Relaxed structures from a DFT study of an ordered alloy with Sn on 1 of 8 Si sites in Si (Fd-3m); neutral Si7Sn cell of symmetry P-43m, in shear on (111) along [11-2]

They can include metastable forms, forms that only their symmetry keeps from distorting, and reference structures, such as a clean host or a free molecule. Many lattices were held, and may come from another functional.

The crystal with its guest (Si7Sn), relaxed in r2SCAN with the lattice free:
{"group": "P-43m", "cell": {"a": 5.579}, "sites": [["Si", "3c", 0, 0.5, 0.5], ["Si", "4e", 0.2617, 0.2617, 0.2617], ["Sn", "1a", 0, 0, 0]]}

The crystal with its guest (Si7Sn), relaxed in r2SCAN with its shear strain held at 1.4% and its other strains free:
{"group": "Cm", "cell": {"a": 7.938, "b": 7.9, "c": 5.537, "beta": 90.18}, "sites": [["Si", "2a", 0.0001, 0.5, 0], ["Si", "2a", 0.2381, 0.5, 0.7387], ["Si", "2a", 0.2617, 0, 0.7385], ["Si", "4b", 0.2501, 0.2501, 0.4998], ["Si", "4b", 0.4998, 0.2384, 0.2621], ["Sn", "2a", 0.0004, 0, 0.9992]]}

The crystal with its guest (Si7Sn), relaxed in r2SCAN with its shear strain held at 3.5% and its other strains free:
{"group": "Cm", "cell": {"a": 8.013, "b": 7.915, "c": 5.473, "beta": 90.4}, "sites": [["Si", "2a", 0.0003, 0.5, 0], ["Si", "2a", 0.2379, 0.5, 0.7393], ["Si", "2a", 0.2618, 0, 0.7388], ["Si", "4b", 0.2501, 0.2501, 0.4993], ["Si", "4b", 0.4996, 0.2386, 0.2627], ["Sn", "2a", 0.0008, 0, 0.998]]}

The crystal with its guest (Si7Sn), relaxed in r2SCAN with its shear strain held at 7% and its other strains free:
{"group": "Cm", "cell": {"a": 8.137, "b": 7.945, "c": 5.365, "beta": 90.68}, "sites": [["Si", "2a", 0.0005, 0.5, 0.9998], ["Si", "2a", 0.2376, 0.5, 0.7402], ["Si", "2a", 0.262, 0, 0.7393], ["Si", "4b", 0.2501, 0.2502, 0.4987], ["Si", "4b", 0.4992, 0.2388, 0.2637], ["Sn", "2a", 0.0013, 0, 0.996]]}

The crystal with its guest (Si7Sn), relaxed in r2SCAN with its shear strain held at 10.5% and its other strains free:
{"group": "Cm", "cell": {"a": 8.263, "b": 7.973, "c": 5.256, "beta": 90.82}, "sites": [["Si", "2a", 0.0007, 0.5, 0.9994], ["Si", "2a", 0.2374, 0.5, 0.741], ["Si", "2a", 0.2622, 0, 0.7399], ["Si", "4b", 0.2501, 0.2503, 0.4978], ["Si", "4b", 0.499, 0.239, 0.2651], ["Sn", "2a", 0.0016, 0, 0.9939]]}

The crystal with its guest (Si7Sn), relaxed in r2SCAN with its shear strain held at 14% and its other strains free:
{"group": "Cm", "cell": {"a": 8.388, "b": 8.001, "c": 5.143, "beta": 90.85}, "sites": [["Si", "2a", 0.0008, 0.5, 0.999], ["Si", "2a", 0.2371, 0.5, 0.7418], ["Si", "2a", 0.2625, 0, 0.7407], ["Si", "4b", 0.25, 0.2502, 0.4969], ["Si", "4b", 0.499, 0.2392, 0.2666], ["Sn", "2a", 0.0016, 0, 0.9914]]}

The crystal with its guest (Si7Sn), relaxed in r2SCAN with its shear strain held at 17.5% and its other strains free:
{"group": "Cm", "cell": {"a": 8.511, "b": 8.029, "c": 5.031, "beta": 90.83}, "sites": [["Si", "2a", 0.0007, 0.5, 0.9988], ["Si", "2a", 0.2365, 0.5, 0.7427], ["Si", "2a", 0.263, 0, 0.7417], ["Si", "4b", 0.2501, 0.2502, 0.4956], ["Si", "4b", 0.499, 0.2394, 0.2685], ["Sn", "2a", 0.0015, 0, 0.9885]]}

The crystal with its guest (Si7Sn), relaxed in r2SCAN with its shear strain held at 21% and its other strains free:
{"group": "Cm", "cell": {"a": 8.633, "b": 8.053, "c": 4.917, "beta": 90.74}, "sites": [["Si", "2a", 0.0007, 0.5, 0.9984], ["Si", "2a", 0.2359, 0.5, 0.7437], ["Si", "2a", 0.2636, 0, 0.7429], ["Si", "4b", 0.2501, 0.2502, 0.4941], ["Si", "4b", 0.4991, 0.2396, 0.2708], ["Sn", "2a", 0.0014, 0, 0.9852]]}

The crystal with its guest (Si7Sn), relaxed in r2SCAN with its shear strain held at 24.5% and its other strains free:
{"group": "Cm", "cell": {"a": 8.756, "b": 8.072, "c": 4.805, "beta": 90.59}, "sites": [["Si", "2a", 0.0005, 0.5, 0.9981], ["Si", "2a", 0.2351, 0.5, 0.745], ["Si", "2a", 0.2644, 0, 0.7446], ["Si", "4b", 0.2502, 0.2501, 0.4921], ["Si", "4b", 0.4993, 0.2398, 0.2735], ["Sn", "2a", 0.0011, 0, 0.9812]]}

The crystal with its guest (Si7Sn), relaxed in r2SCAN with its shear strain held at 28% and its other strains free:
{"group": "Cm", "cell": {"a": 8.874, "b": 8.101, "c": 4.689, "beta": 90.37}, "sites": [["Si", "2a", 0.0003, 0.5, 0.9979], ["Si", "2a", 0.2344, 0.5, 0.7463], ["Si", "2a", 0.2652, 0, 0.7462], ["Si", "4b", 0.2502, 0.25, 0.4902], ["Si", "4b", 0.4996, 0.2401, 0.276], ["Sn", "2a", 0.0006, 0, 0.9772]]}

The crystal with its guest (Si7Sn), relaxed in r2SCAN with its shear strain held at 35% and its other strains free:
{"group": "Cm", "cell": {"a": 9.111, "b": 8.142, "c": 4.462, "beta": 90.17}, "sites": [["Si", "2a", 0.0001, 0.5, 0.998], ["Si", "2a", 0.2322, 0.5, 0.7496], ["Si", "2a", 0.2676, 0, 0.7494], ["Si", "4b", 0.2501, 0.25, 0.4853], ["Si", "4b", 0.4998, 0.2408, 0.2835], ["Sn", "2a", 0.0003, 0, 0.9654]]}

The crystal with its guest (Si7Sn), relaxed in r2SCAN with its shear strain held at 31.5% and its other strains free:
{"group": "Cm", "cell": {"a": 8.989, "b": 8.131, "c": 4.573, "beta": 90.13}, "sites": [["Si", "2a", 0.0001, 0.5, 0.9982], ["Si", "2a", 0.2335, 0.5, 0.7473], ["Si", "2a", 0.2664, 0, 0.7477], ["Si", "4b", 0.25, 0.25, 0.4883], ["Si", "4b", 0.4999, 0.2405, 0.2791], ["Sn", "2a", 0.0002, 0, 0.9719]]}

The crystal with its guest (Si7Sn), relaxed in PBEsol with the lattice free:
{"group": "P-43m", "cell": {"a": 5.57}, "sites": [["Si", "3c", 0, 0.5, 0.5], ["Si", "4e", 0.2618, 0.2618, 0.2618], ["Sn", "1a", 0, 0, 0]]}

The crystal with its guest (Si7Sn), relaxed in PBEsol with its shear strain held at 1.4% and its other strains free:
{"group": "Cm", "cell": {"a": 7.925, "b": 7.888, "c": 5.528, "beta": 90.19}, "sites": [["Si", "2a", 0.0002, 0.5, 0], ["Si", "2a", 0.238, 0.5, 0.7385], ["Si", "2a", 0.2618, 0, 0.7383], ["Si", "4b", 0.2501, 0.2501, 0.4997], ["Si", "4b", 0.4998, 0.2383, 0.2622], ["Sn", "2a", 0.0003, 0, 0.9993]]}

The crystal with its guest (Si7Sn), relaxed in PBEsol with its shear strain held at 3.5% and its other strains free:
{"group": "Cm", "cell": {"a": 7.998, "b": 7.906, "c": 5.463, "beta": 90.4}, "sites": [["Si", "2a", 0.0003, 0.5, 0], ["Si", "2a", 0.2378, 0.5, 0.7392], ["Si", "2a", 0.262, 0, 0.7385], ["Si", "4b", 0.2501, 0.2502, 0.4993], ["Si", "4b", 0.4995, 0.2385, 0.2629], ["Sn", "2a", 0.0009, 0, 0.9979]]}

The crystal with its guest (Si7Sn), relaxed in PBEsol with its shear strain held at 7% and its other strains free:
{"group": "Cm", "cell": {"a": 8.123, "b": 7.932, "c": 5.355, "beta": 90.65}, "sites": [["Si", "2a", 0.0006, 0.5, 0], ["Si", "2a", 0.2374, 0.5, 0.7402], ["Si", "2a", 0.2623, 0, 0.739], ["Si", "4b", 0.25, 0.2503, 0.4984], ["Si", "4b", 0.4991, 0.2389, 0.2642], ["Sn", "2a", 0.0015, 0, 0.9955]]}

The crystal with its guest (Si7Sn), relaxed in PBEsol with its shear strain held at 10.5% and its other strains free:
{"group": "Cm", "cell": {"a": 8.246, "b": 7.96, "c": 5.243, "beta": 90.78}, "sites": [["Si", "2a", 0.0008, 0.5, 0.9997], ["Si", "2a", 0.237, 0.5, 0.741], ["Si", "2a", 0.2626, 0, 0.7398], ["Si", "4b", 0.2501, 0.2503, 0.4974], ["Si", "4b", 0.4989, 0.2391, 0.2658], ["Sn", "2a", 0.0017, 0, 0.9931]]}

The crystal with its guest (Si7Sn), relaxed in PBEsol with its shear strain held at 14% and its other strains free:
{"group": "Cm", "cell": {"a": 8.368, "b": 7.987, "c": 5.13, "beta": 90.81}, "sites": [["Si", "2a", 0.0008, 0.5, 0.9994], ["Si", "2a", 0.2365, 0.5, 0.7417], ["Si", "2a", 0.263, 0, 0.7408], ["Si", "4b", 0.2501, 0.2502, 0.4962], ["Si", "4b", 0.4989, 0.2394, 0.2678], ["Sn", "2a", 0.0016, 0, 0.9903]]}

The crystal with its guest (Si7Sn), relaxed in PBEsol with its shear strain held at 17.5% and its other strains free:
{"group": "Cm", "cell": {"a": 8.489, "b": 8.009, "c": 5.016, "beta": 90.77}, "sites": [["Si", "2a", 0.0008, 0.5, 0.9993], ["Si", "2a", 0.2358, 0.5, 0.7428], ["Si", "2a", 0.2637, 0, 0.7418], ["Si", "4b", 0.2501, 0.2502, 0.4946], ["Si", "4b", 0.4989, 0.2397, 0.2702], ["Sn", "2a", 0.0016, 0, 0.9866]]}

The crystal with its guest (Si7Sn), relaxed in PBEsol with its shear strain held at 21% and its other strains free:
{"group": "Cm", "cell": {"a": 8.611, "b": 8.026, "c": 4.902, "beta": 90.69}, "sites": [["Si", "2a", 0.0006, 0.5, 0.9994], ["Si", "2a", 0.2349, 0.5, 0.7441], ["Si", "2a", 0.2645, 0, 0.7433], ["Si", "4b", 0.2502, 0.2501, 0.4926], ["Si", "4b", 0.4991, 0.2402, 0.2729], ["Sn", "2a", 0.0014, 0, 0.9822]]}

The crystal with its guest (Si7Sn), relaxed in PBEsol with its shear strain held at 24.5% and its other strains free:
{"group": "Cm", "cell": {"a": 8.728, "b": 8.051, "c": 4.786, "beta": 90.53}, "sites": [["Si", "2a", 0.0005, 0.5, 0.9997], ["Si", "2a", 0.234, 0.5, 0.7452], ["Si", "2a", 0.2654, 0, 0.745], ["Si", "4b", 0.2502, 0.2501, 0.4905], ["Si", "4b", 0.4993, 0.2406, 0.2757], ["Sn", "2a", 0.001, 0, 0.9776]]}

The crystal with its guest (Si7Sn), relaxed in PBEsol with its shear strain held at 28% and its other strains free:
{"group": "Cm", "cell": {"a": 8.838, "b": 8.086, "c": 4.665, "beta": 90.31}, "sites": [["Si", "2a", 0.0003, 0.5, 0.0002], ["Si", "2a", 0.2333, 0.5, 0.7462], ["Si", "2a", 0.2664, 0, 0.7463], ["Si", "4b", 0.2501, 0.25, 0.4886], ["Si", "4b", 0.4996, 0.241, 0.2787], ["Sn", "2a", 0.0005, 0, 0.9727]]}

The crystal with its guest (Si7Sn), relaxed in PBEsol with its shear strain held at 31.5% and its other strains free:
{"group": "Cm", "cell": {"a": 8.959, "b": 8.084, "c": 4.554, "beta": 90.12}, "sites": [["Si", "2a", 0, 0.5, 0.0015], ["Si", "2a", 0.2317, 0.5, 0.749], ["Si", "2a", 0.2683, 0, 0.7479], ["Si", "4b", 0.25, 0.2501, 0.4853], ["Si", "4b", 0.4998, 0.242, 0.2837], ["Sn", "2a", 0.0004, 0, 0.9634]]}

The crystal with its guest (Si7Sn), relaxed in PBEsol with its shear strain held at 29.75% and its other strains free:
{"group": "Cm", "cell": {"a": 8.897, "b": 8.092, "c": 4.608, "beta": 90.22}, "sites": [["Si", "2a", 0.0002, 0.5, 0.0006], ["Si", "2a", 0.2326, 0.5, 0.7474], ["Si", "2a", 0.2673, 0, 0.7469], ["Si", "4b", 0.25, 0.2501, 0.4874], ["Si", "4b", 0.4997, 0.2415, 0.2808], ["Sn", "2a", 0.0005, 0, 0.9686]]}

The crystal with its guest (Si7Sn), relaxed in PBEsol with its shear strain held at 26.44% and its other strains free:
{"group": "Cm", "cell": {"a": 8.789, "b": 8.072, "c": 4.718, "beta": 90.38}, "sites": [["Si", "2a", 0.0005, 0.5, 0.0006], ["Si", "2a", 0.2335, 0.5, 0.7455], ["Si", "2a", 0.2662, 0, 0.7458], ["Si", "4b", 0.2501, 0.25, 0.4896], ["Si", "4b", 0.4995, 0.2411, 0.2773], ["Sn", "2a", 0.0006, 0, 0.9743]]}

The crystal with its guest (Si7Sn), relaxed in RPBE with the lattice free:
{"group": "P-43m", "cell": {"a": 5.645}, "sites": [["Si", "3c", 0, 0.5, 0.5], ["Si", "4e", 0.262, 0.262, 0.262], ["Sn", "1a", 0, 0, 0]]}

The crystal with its guest (Si7Sn), relaxed in RPBE with its shear strain held at 1.4% and its other strains free:
{"group": "Cm", "cell": {"a": 8.033, "b": 7.995, "c": 5.603, "beta": 90.2}, "sites": [["Si", "2a", 0.0002, 0.5, 0], ["Si", "2a", 0.2378, 0.5, 0.7384], ["Si", "2a", 0.2619, 0, 0.7382], ["Si", "4b", 0.2501, 0.2501, 0.4997], ["Si", "4b", 0.4998, 0.2381, 0.2623], ["Sn", "2a", 0.0003, 0, 0.9993]]}

The crystal with its guest (Si7Sn), relaxed in RPBE with its shear strain held at 3.5% and its other strains free:
{"group": "Cm", "cell": {"a": 8.108, "b": 8.011, "c": 5.538, "beta": 90.41}, "sites": [["Si", "2a", 0.0003, 0.5, 0], ["Si", "2a", 0.2376, 0.5, 0.739], ["Si", "2a", 0.262, 0, 0.7385], ["Si", "4b", 0.2501, 0.2501, 0.4994], ["Si", "4b", 0.4996, 0.2383, 0.2629], ["Sn", "2a", 0.0008, 0, 0.9981]]}

The crystal with its guest (Si7Sn), relaxed in RPBE with its shear strain held at 7% and its other strains free:
{"group": "Cm", "cell": {"a": 8.234, "b": 8.039, "c": 5.429, "beta": 90.68}, "sites": [["Si", "2a", 0.0005, 0.5, 0.9998], ["Si", "2a", 0.2373, 0.5, 0.7398], ["Si", "2a", 0.2622, 0, 0.739], ["Si", "4b", 0.2501, 0.2502, 0.4987], ["Si", "4b", 0.4993, 0.2385, 0.2639], ["Sn", "2a", 0.0013, 0, 0.9961]]}

The crystal with its guest (Si7Sn), relaxed in RPBE with its shear strain held at 10.5% and its other strains free:
{"group": "Cm", "cell": {"a": 8.362, "b": 8.067, "c": 5.319, "beta": 90.83}, "sites": [["Si", "2a", 0.0006, 0.5, 0.9994], ["Si", "2a", 0.237, 0.5, 0.7407], ["Si", "2a", 0.2625, 0, 0.7396], ["Si", "4b", 0.2501, 0.2503, 0.4979], ["Si", "4b", 0.4991, 0.2387, 0.2653], ["Sn", "2a", 0.0016, 0, 0.994]]}

The crystal with its guest (Si7Sn), relaxed in RPBE with its shear strain held at 14% and its other strains free:
{"group": "Cm", "cell": {"a": 8.487, "b": 8.095, "c": 5.205, "beta": 90.87}, "sites": [["Si", "2a", 0.0007, 0.5, 0.9991], ["Si", "2a", 0.2366, 0.5, 0.7414], ["Si", "2a", 0.2629, 0, 0.7404], ["Si", "4b", 0.2501, 0.2502, 0.4968], ["Si", "4b", 0.499, 0.2389, 0.2669], ["Sn", "2a", 0.0016, 0, 0.9915]]}

The crystal with its guest (Si7Sn), relaxed in RPBE with its shear strain held at 17.5% and its other strains free:
{"group": "Cm", "cell": {"a": 8.61, "b": 8.123, "c": 5.089, "beta": 90.84}, "sites": [["Si", "2a", 0.0007, 0.5, 0.9989], ["Si", "2a", 0.236, 0.5, 0.7422], ["Si", "2a", 0.2634, 0, 0.7414], ["Si", "4b", 0.2501, 0.2502, 0.4956], ["Si", "4b", 0.4991, 0.2391, 0.2689], ["Sn", "2a", 0.0015, 0, 0.9886]]}

The crystal with its guest (Si7Sn), relaxed in RPBE with its shear strain held at 21% and its other strains free:
{"group": "Cm", "cell": {"a": 8.733, "b": 8.143, "c": 4.974, "beta": 90.74}, "sites": [["Si", "2a", 0.0006, 0.5, 0.9987], ["Si", "2a", 0.2352, 0.5, 0.7431], ["Si", "2a", 0.2642, 0, 0.7426], ["Si", "4b", 0.2502, 0.2501, 0.4939], ["Si", "4b", 0.4991, 0.2392, 0.2715], ["Sn", "2a", 0.0013, 0, 0.9849]]}

The crystal with its guest (Si7Sn), relaxed in RPBE with its shear strain held at 24.5% and its other strains free:
{"group": "Cm", "cell": {"a": 8.855, "b": 8.161, "c": 4.858, "beta": 90.59}, "sites": [["Si", "2a", 0.0005, 0.5, 0.9986], ["Si", "2a", 0.2343, 0.5, 0.7444], ["Si", "2a", 0.2652, 0, 0.7441], ["Si", "4b", 0.2502, 0.25, 0.4917], ["Si", "4b", 0.4993, 0.2395, 0.2744], ["Sn", "2a", 0.001, 0, 0.9805]]}

The crystal with its guest (Si7Sn), relaxed in RPBE with its shear strain held at 31.5% and its other strains free:
{"group": "Cm", "cell": {"a": 9.088, "b": 8.212, "c": 4.622, "beta": 90.12}, "sites": [["Si", "2a", 0.0001, 0.5, 0.9989], ["Si", "2a", 0.2323, 0.5, 0.7471], ["Si", "2a", 0.2676, 0, 0.7469], ["Si", "4b", 0.2501, 0.25, 0.4873], ["Si", "4b", 0.4999, 0.2402, 0.2812], ["Sn", "2a", 0.0002, 0, 0.9701]]}

The crystal with its guest (Si7Sn), relaxed in RPBE with its shear strain held at 28% and its other strains free:
{"group": "Cm", "cell": {"a": 8.971, "b": 8.191, "c": 4.738, "beta": 90.35}, "sites": [["Si", "2a", 0.0004, 0.5, 0.9992], ["Si", "2a", 0.2333, 0.5, 0.7452], ["Si", "2a", 0.2664, 0, 0.7457], ["Si", "4b", 0.2501, 0.2499, 0.4899], ["Si", "4b", 0.4996, 0.24, 0.2773], ["Sn", "2a", 0.0005, 0, 0.9755]]}
